Relaxed structures: Fm-3m Al(110) on C2/m BiS2(110)

7 cells of Al(110) on 1 of BiS2(110), with [1-1-4] along [1-10]; the film is strained by +1.5% and −4.9% in the plane and +2.2% along its normal. The learned potential PET-MAD placed the film on the substrate, for up to three pairs of terminations. DFT then relaxed up to 6 Å on each side of the interface, with the rest of the substrate held and the rest of the film rigid, and the same atoms of each slab alone.

The interface (63 Al, 24 Bi and 48 S atoms), relaxed in r2SCAN+rVV10:
135
Lattice="8.1704 0 0 -1.4348 9.2563 0 0 0 50.4" pbc="T T F"
S 6.829 2.927 7.572
Bi 3.323 8.253 7.851
Bi -0.183 5.082 8.107
S 3.591 1.164 8.173
S -1.155 8.549 8.572
S 1.842 3.637 9.138
S 3.645 4.671 9.095
S 5.242 8.962 9.51
S 1.815 7.221 9.661
Bi 5.506 2.789 9.819
S 6.703 5.244 10.303
Bi 2.113 0.267 10.402
Bi 4.205 7.103 11.41
S -0.264 2.041 11.515
Bi 0.841 4.345 11.757
S 4.589 0.166 12.007
S -0.126 7.684 12.463
S 4.606 3.751 12.688
S 2.819 2.737 12.96
S 6.139 8.151 13.12
S 2.798 6.319 13.639
Bi 6.614 2.077 13.966
S -0.488 4.466 14.139
Bi 1.796 8.634 14.333
Bi 5.186 6.389 15.147
S 0.733 1.301 15.341
Bi 1.802 3.69 15.514
S 4.184 8.704 15.841
S 0.842 6.872 16.36
S 5.597 3.03 16.52
S 3.81 2.016 16.792
S -1.041 7.431 16.952
S 3.788 5.598 17.471
Bi 7.605 1.356 17.799
S 0.503 3.745 17.972
Bi 2.786 7.913 18.166
Bi 6.176 5.668 18.979
S 1.724 0.58 19.173
Bi 2.792 2.969 19.346
S 5.174 7.983 19.674
S 1.833 6.151 20.192
S 6.588 2.309 20.353
S 4.8 1.295 20.624
S -0.05 6.71 20.784
S 4.779 4.877 21.303
Bi 0.425 0.635 21.631
S 1.494 3.024 21.804
Bi 3.777 7.192 21.998
Bi 7.167 4.947 22.811
S 1.28 9.116 23.005
Bi 3.783 2.248 23.178
S 6.165 7.262 23.506
S 2.824 5.43 24.025
S 7.578 1.588 24.185
S 5.809 0.578 24.549
S 0.946 6.042 24.603
S 5.802 4.222 25.247
S 2.5 2.405 25.572
Bi 0.02 9.196 25.613
Bi 4.716 6.571 25.852
Bi -0.135 4.554 26.734
Bi 4.74 1.635 26.862
S 2.29 8.515 26.98
S 7.038 6.883 27.319
S 0.545 1.535 27.711
S 3.932 4.717 27.989
S 7.042 0.608 28.515
S 2.058 4.635 28.848
S 7.068 4.069 29.543
S 4.21 1.857 29.841
Bi 0.651 8.118 29.791
Bi 4.39 7.223 29.894
Al 6.506 2.025 30.278
Al 2.4 3.107 30.639
Al 2.124 5.95 31.114
Al 4.335 0.039 31.32
Al 5.973 4.959 31.338
Al 0.833 1.087 31.426
Al 6.692 7.604 31.557
Al 6.647 0.438 32.688
Al 3.665 4.312 32.768
Al -0.022 5.622 32.838
Al 4.333 6.977 32.837
Al 7.397 3.028 32.882
Al 0.808 8.302 32.859
Al 2.944 1.735 33.042
Al 2.198 6.274 34.227
Al 3.012 8.941 34.22
Al 0.667 1.031 34.254
Al 5.192 2.359 34.283
Al 1.425 3.673 34.323
Al 5.873 4.988 34.257
Al 6.648 7.63 34.273
Al 6.634 0.347 35.699
Al 7.381 3.007 35.75
Al 3.692 4.304 35.704
Al -0.046 5.653 35.709
Al 4.429 6.954 35.722
Al 0.748 8.287 35.7
Al 2.92 1.651 35.752
Al 0.692 0.998 37.146
Al 5.156 2.32 37.146
Al 1.45 3.642 37.146
Al 5.913 4.964 37.146
Al 2.207 6.287 37.146
Al 6.671 7.609 37.146
Al 2.964 8.931 37.146
Al 6.629 0.335 38.603
Al 2.923 1.658 38.603
Al 7.387 2.98 38.603
Al 3.68 4.302 38.603
Al -0.027 5.625 38.603
Al 4.437 6.947 38.603
Al 0.731 8.269 38.603
Al 0.695 0.996 40.01
Al 5.159 2.318 40.01
Al 1.452 3.641 40.01
Al 5.916 4.963 40.01
Al 2.209 6.285 40.01
Al 6.673 7.608 40.01
Al 2.967 8.93 40.01
Al 6.634 0.331 41.486
Al 2.927 1.653 41.486
Al 7.391 2.975 41.486
Al 3.684 4.297 41.486
Al -0.022 5.62 41.486
Al 4.442 6.942 41.486
Al 0.735 8.264 41.486
Al 0.696 0.991 42.856
Al 5.16 2.313 42.856
Al 1.453 3.635 42.856
Al 5.917 4.958 42.856
Al 2.211 6.28 42.856
Al 6.674 7.602 42.856
Al 2.968 8.925 42.856

The slab of C2/m BiS2(110) alone (24 Bi and 48 S atoms), relaxed in r2SCAN+rVV10:
72
Lattice="8.1704 0 0 -1.4348 9.2563 0 0 0 35.84" pbc="T T F"
S 6.829 2.927 6.932
Bi 3.323 8.253 7.21
S 3.591 1.164 7.533
Bi -0.183 5.082 7.467
S -1.155 8.549 7.932
S 1.842 3.637 8.498
S 3.645 4.671 8.455
S 5.242 8.962 8.87
S 1.815 7.221 9.021
Bi 5.506 2.789 9.179
S 6.703 5.244 9.662
Bi 2.113 0.267 9.762
Bi 4.205 7.103 10.77
S -0.264 2.041 10.875
Bi 0.841 4.345 11.117
S 4.589 0.166 11.367
S -0.126 7.684 11.823
S 4.606 3.751 12.048
S 2.819 2.737 12.319
S 6.139 8.151 12.48
S 2.798 6.319 12.999
Bi 6.614 2.077 13.326
S -0.488 4.466 13.499
Bi 1.796 8.634 13.693
Bi 5.186 6.389 14.507
S 0.733 1.301 14.7
Bi 1.802 3.69 14.874
S 4.184 8.704 15.201
S 0.842 6.872 15.72
S 5.597 3.03 15.88
S 3.81 2.016 16.152
S -1.041 7.431 16.312
S 3.788 5.598 16.831
Bi 7.605 1.356 17.159
S 0.503 3.745 17.332
Bi 2.786 7.913 17.526
Bi 6.176 5.668 18.339
S 1.724 0.58 18.533
Bi 2.792 2.969 18.706
S 5.174 7.983 19.033
S 1.833 6.151 19.552
S 6.588 2.309 19.713
S 4.8 1.295 19.984
S -0.05 6.71 20.144
S 4.779 4.877 20.663
Bi 0.425 0.635 20.991
S 1.494 3.024 21.164
Bi 3.777 7.192 21.358
Bi 7.167 4.947 22.171
S 1.28 9.116 22.365
Bi 3.783 2.248 22.538
S 6.165 7.262 22.866
S 2.824 5.43 23.385
S 7.578 1.588 23.545
S 5.766 0.573 23.732
S 0.931 5.915 24.051
S 5.815 4.157 24.5
Bi -0.055 9.224 24.742
S 2.481 2.28 24.986
Bi 4.774 6.484 25.089
Bi 0.117 4.053 26.12
S 2.269 8.331 26.175
Bi 4.879 1.513 26.645
S 7.148 6.359 26.836
S 3.709 4.61 26.99
S 5.316 8.892 27.35
S 0.383 0.67 27.382
S 1.945 5.056 27.941
S 6.8 3.158 28.337
Bi 0.974 8.468 28.373
Bi 5.63 5.316 28.635
S 3.562 1.377 28.895

The strained slab of Fm-3m Al(110) alone (63 Al atoms), relaxed in r2SCAN+rVV10:
63
Lattice="8.1704 0 0 -1.4348 9.2563 0 0 0 25.6" pbc="T T F"
Al 0.683 1.027 7.081
Al 5.147 2.349 7.081
Al 1.44 3.672 7.081
Al 5.904 4.994 7.081
Al 2.197 6.317 7.081
Al 6.661 7.639 7.081
Al 2.955 8.961 7.081
Al 6.621 0.367 8.478
Al 2.915 1.689 8.477
Al 7.379 3.011 8.478
Al 3.672 4.334 8.477
Al -0.034 5.656 8.478
Al 4.429 6.978 8.478
Al 0.723 8.301 8.478
Al 0.683 1.029 9.923
Al 5.147 2.351 9.923
Al 1.44 3.674 9.923
Al 5.904 4.996 9.923
Al 2.197 6.319 9.923
Al 6.661 7.641 9.923
Al 2.955 8.963 9.923
Al 6.621 0.369 11.333
Al 2.915 1.692 11.333
Al 7.378 3.014 11.333
Al 3.672 4.337 11.333
Al -0.035 5.659 11.333
Al 4.429 6.981 11.333
Al 0.723 8.303 11.333
Al 0.683 1.032 12.797
Al 5.147 2.355 12.797
Al 1.44 3.677 12.797
Al 5.904 4.999 12.797
Al 2.197 6.322 12.797
Al 6.661 7.644 12.797
Al 2.955 8.966 12.797
Al 6.62 0.37 14.255
Al 2.913 1.693 14.255
Al 7.377 3.015 14.255
Al 3.671 4.337 14.255
Al -0.036 5.66 14.255
Al 4.428 6.982 14.255
Al 0.721 8.304 14.255
Al 0.686 1.031 15.661
Al 5.149 2.353 15.661
Al 1.443 3.676 15.661
Al 5.907 4.998 15.661
Al 2.2 6.32 15.661
Al 6.664 7.643 15.661
Al 2.957 8.965 15.661
Al 6.624 0.365 17.137
Al 2.918 1.688 17.137
Al 7.382 3.01 17.137
Al 3.675 4.332 17.137
Al -0.032 5.655 17.137
Al 4.432 6.977 17.137
Al 0.726 8.299 17.137
Al 0.687 1.026 18.507
Al 5.151 2.348 18.507
Al 1.444 3.67 18.507
Al 5.908 4.993 18.507
Al 2.201 6.315 18.507
Al 6.665 7.637 18.507
Al 2.958 8.96 18.507
